Relaxed point defects in InSb2Ni9 (Cmcm)

Each is one defect in a periodic cell, named by the atoms that it adds and removes. Nearby atoms may have rearranged, and its site needn't be the most stable one. Unless it was free, the lattice is the bulk crystal's, which may come from another functional.

One Ni vacancy (In6Ni53Sb12), relaxed in r2SCAN:
71
Lattice="0 -9.079 4.2186 -7.8644 4.5395 4.2186 -7.8644 -4.5395 -4.2186" pbc="T T T"
Ni -7.858 -5.973 -3.168
Ni -9.148 -3.8 -3.165
Ni -6.616 -3.796 -3.165
In -7.861 -7.607 -1.061
Ni -9.123 -5.273 -1.056
Ni -6.585 -5.27 -1.064
Ni -7.862 -3.102 -1.055
Sb -5.264 -3.013 -1.093
Sb -10.445 -3.006 -1.049
Ni -6.588 -3.794 1.045
Ni -3.935 -3.818 1.048
Ni -5.192 -1.481 1.044
Ni -3.924 0.722 1.049
Ni -10.538 -10.55 1.057
In -7.872 -10.541 1.055
Ni -5.209 -10.528 1.054
Ni -11.8 -8.357 1.061
Ni -9.294 -8.36 1.058
Ni -3.927 -8.357 1.053
Ni -6.446 -8.343 1.057
Sb -10.444 -6.075 1.051
Sb -5.283 -6.073 1.054
Ni -13.06 -6.015 1.064
Ni -7.859 -5.972 1.053
Ni -2.669 -6.012 1.05
Ni -14.281 -3.803 1.052
Ni -11.786 -3.825 1.062
Ni -9.118 -3.812 1.054
Ni -1.43 -3.822 1.051
Sb -13.111 -1.498 1.056
Ni -10.54 -1.472 1.055
In -7.865 -1.463 1.056
Sb -2.578 -1.534 1.057
Ni -9.346 0.698 1.057
Ni -6.408 0.709 1.056
Ni -11.811 -0.711 3.146
Ni -11.814 -9.788 3.183
Ni -9.318 -9.788 3.171
Ni -6.43 -9.798 3.163
Ni -3.922 -9.816 3.154
Sb -13.132 -7.551 3.2
Ni -10.545 -7.606 3.173
In -7.867 -7.614 3.182
Ni -5.193 -7.617 3.161
Sb -2.581 -7.547 3.16
Ni -14.292 -5.252 3.162
Ni -11.788 -5.28 3.175
Ni -9.133 -5.284 3.165
Ni -6.598 -5.276 3.165
Ni -3.941 -5.265 3.164
Ni -1.436 -5.256 3.163
Ni -13.05 -3.07 3.165
Ni -7.867 -3.108 3.166
Ni -2.672 -3.074 3.164
Sb -10.444 -3.01 3.161
Sb -5.285 -3.003 3.164
Ni -9.315 -0.71 3.158
Ni -6.424 -0.712 3.166
Ni -3.922 -0.727 3.164
Ni -10.543 1.473 3.158
In -7.862 1.467 3.152
Ni -5.185 1.476 3.167
Sb -10.457 -6.118 5.276
Sb -5.285 -6.075 5.273
Ni -7.862 -5.963 5.279
Ni -9.138 -3.818 5.273
Ni -6.591 -3.793 5.283
In -7.86 -1.464 5.271
Ni -9.127 -5.279 7.383
Ni -6.587 -5.27 7.391
Ni -7.864 -3.106 7.381

One In vacancy (In5Ni54Sb12, net moment 2.7 μB), relaxed in r2SCAN:
71
Lattice="0 -9.079 4.2186 -7.8644 4.5395 4.2186 -7.8644 -4.5395 -4.2186" pbc="T T T"
Ni -7.869 -5.957 -3.168
Ni -9.096 -3.724 -3.169
Ni -6.642 -3.737 -3.168
In -7.859 -7.597 -1.054
Ni -9.117 -5.246 -1.069
Ni -6.601 -5.243 -1.07
Sb -10.439 -2.997 -1.06
Ni -7.859 -3.009 -1.113
Sb -5.287 -2.962 -1.126
Ni -3.938 -8.362 1.047
Sb -10.426 -6.101 1.05
Sb -5.297 -6.101 1.049
Ni -7.859 -5.944 1.047
Ni -9.122 -3.798 1.038
Ni -6.581 -3.786 1.023
Ni -3.951 -3.813 1.048
Ni -10.519 -1.483 1.042
Ni -5.191 -1.459 1.028
Ni -11.79 0.697 1.046
Ni -9.3 0.719 1.044
Ni -6.424 0.722 1.039
Ni -3.92 0.735 1.041
Ni -7.887 -10.556 1.053
Ni -10.449 -10.545 1.053
Ni -6.468 -8.503 1.052
Ni -11.786 -8.359 1.062
Ni -9.225 -8.444 1.056
Ni -13.053 -6.006 1.073
Ni -2.665 -5.989 1.061
Ni -14.284 -3.826 1.067
Ni -11.783 -3.82 1.07
Ni -1.442 -3.82 1.057
Sb -13.154 -1.53 1.055
In -7.859 -1.462 1.073
Sb -2.574 -1.524 1.054
Ni -9.22 -9.823 3.117
Ni -6.516 -9.841 3.094
Ni -3.948 -9.812 3.14
Ni -5.215 -7.65 3.133
Ni -11.781 -9.808 3.153
Ni -10.528 -7.62 3.159
In -7.864 -7.6 3.158
Sb -13.145 -7.508 3.225
Sb -2.579 -7.536 3.157
Ni -14.379 -5.306 3.228
Ni -11.811 -5.288 3.184
Ni -9.14 -5.274 3.161
Ni -6.585 -5.279 3.164
Ni -3.915 -5.282 3.171
Ni -1.348 -5.287 3.208
Ni -13.079 -3.12 3.189
Ni -7.854 -3.12 3.16
Ni -2.651 -3.096 3.175
Sb -10.443 -3.002 3.167
Sb -5.273 -3.006 3.162
Ni -11.822 -0.731 3.163
Ni -9.319 -0.7 3.159
Ni -6.407 -0.709 3.16
Ni -3.908 -0.726 3.163
Ni -10.555 1.485 3.153
In -7.865 1.477 3.162
Ni -5.185 1.475 3.165
In -7.86 -1.462 5.247
Sb -10.488 -6.06 5.272
Sb -5.266 -6.069 5.272
Ni -7.877 -5.961 5.278
Ni -9.117 -3.791 5.285
Ni -6.582 -3.792 5.298
Ni -9.127 -5.242 7.393
Ni -6.601 -5.243 7.391
Ni -7.856 -3.011 7.435

One Sb vacancy (In6Ni54Sb11, net moment 3.1 μB), relaxed in r2SCAN:
71
Lattice="0 -9.079 4.2186 -7.8644 4.5395 4.2186 -7.8644 -4.5395 -4.2186" pbc="T T T"
Ni -7.869 -5.98 -3.176
Ni -9.147 -3.803 -3.17
Ni -6.63 -3.81 -3.17
In -7.861 -7.612 -1.055
Ni -9.12 -5.271 -1.057
Ni -6.583 -5.262 -1.065
Ni -7.852 -3.095 -1.054
Sb -10.445 -3.008 -1.05
Sb -5.232 -3.005 -1.131
Ni -2.677 -6.004 1.044
Ni -6.588 -3.787 1.041
Ni -3.936 -3.816 1.037
Ni -1.435 -3.823 1.044
Ni -5.196 -1.49 1.034
Ni -6.388 0.7 1.05
Ni -3.919 0.716 1.04
Ni -10.544 -10.555 1.059
In -7.86 -10.542 1.057
Ni -5.138 -10.529 1.052
Ni -11.8 -8.362 1.069
Ni -9.306 -8.366 1.063
Ni -6.436 -8.353 1.062
Ni -3.901 -8.414 1.054
Sb -10.446 -6.076 1.054
Sb -5.282 -6.082 1.055
Ni -13.062 -6.018 1.071
Ni -7.861 -5.967 1.06
Ni -14.293 -3.811 1.051
Ni -11.792 -3.832 1.066
Ni -9.116 -3.811 1.056
Sb -13.122 -1.508 1.055
Ni -10.549 -1.473 1.057
Sb -2.583 -1.536 1.051
In -7.886 -1.433 1.053
Ni -9.469 0.777 1.054
Ni -3.893 -9.831 3.115
Sb -2.579 -7.569 3.144
Ni -11.814 -0.712 3.142
Ni -9.336 -0.694 3.146
Ni -10.543 1.516 3.111
In -7.882 1.468 3.129
Ni -11.821 -9.785 3.186
Ni -9.342 -9.765 3.18
Ni -6.418 -9.8 3.157
Ni -10.546 -7.561 3.215
In -7.883 -7.614 3.197
Ni -5.19 -7.621 3.155
Sb -13.103 -7.546 3.231
Ni -14.277 -5.257 3.168
Ni -11.759 -5.295 3.21
Ni -9.166 -5.304 3.202
Ni -6.618 -5.281 3.175
Ni -3.945 -5.273 3.164
Ni -1.441 -5.265 3.162
Ni -13.044 -3.08 3.174
Ni -7.874 -3.116 3.165
Ni -2.675 -3.08 3.163
Sb -10.444 -3.031 3.175
Sb -5.289 -3.006 3.165
Ni -6.433 -0.712 3.163
Ni -3.93 -0.729 3.161
Ni -5.192 1.473 3.162
Ni -10.453 -6.054 5.274
Sb -5.315 -6.074 5.272
Ni -7.967 -5.971 5.276
Ni -9.151 -3.861 5.273
Ni -6.594 -3.801 5.289
In -7.873 -1.48 5.269
Ni -9.16 -5.298 7.345
Ni -6.603 -5.275 7.381
Ni -7.861 -3.113 7.378
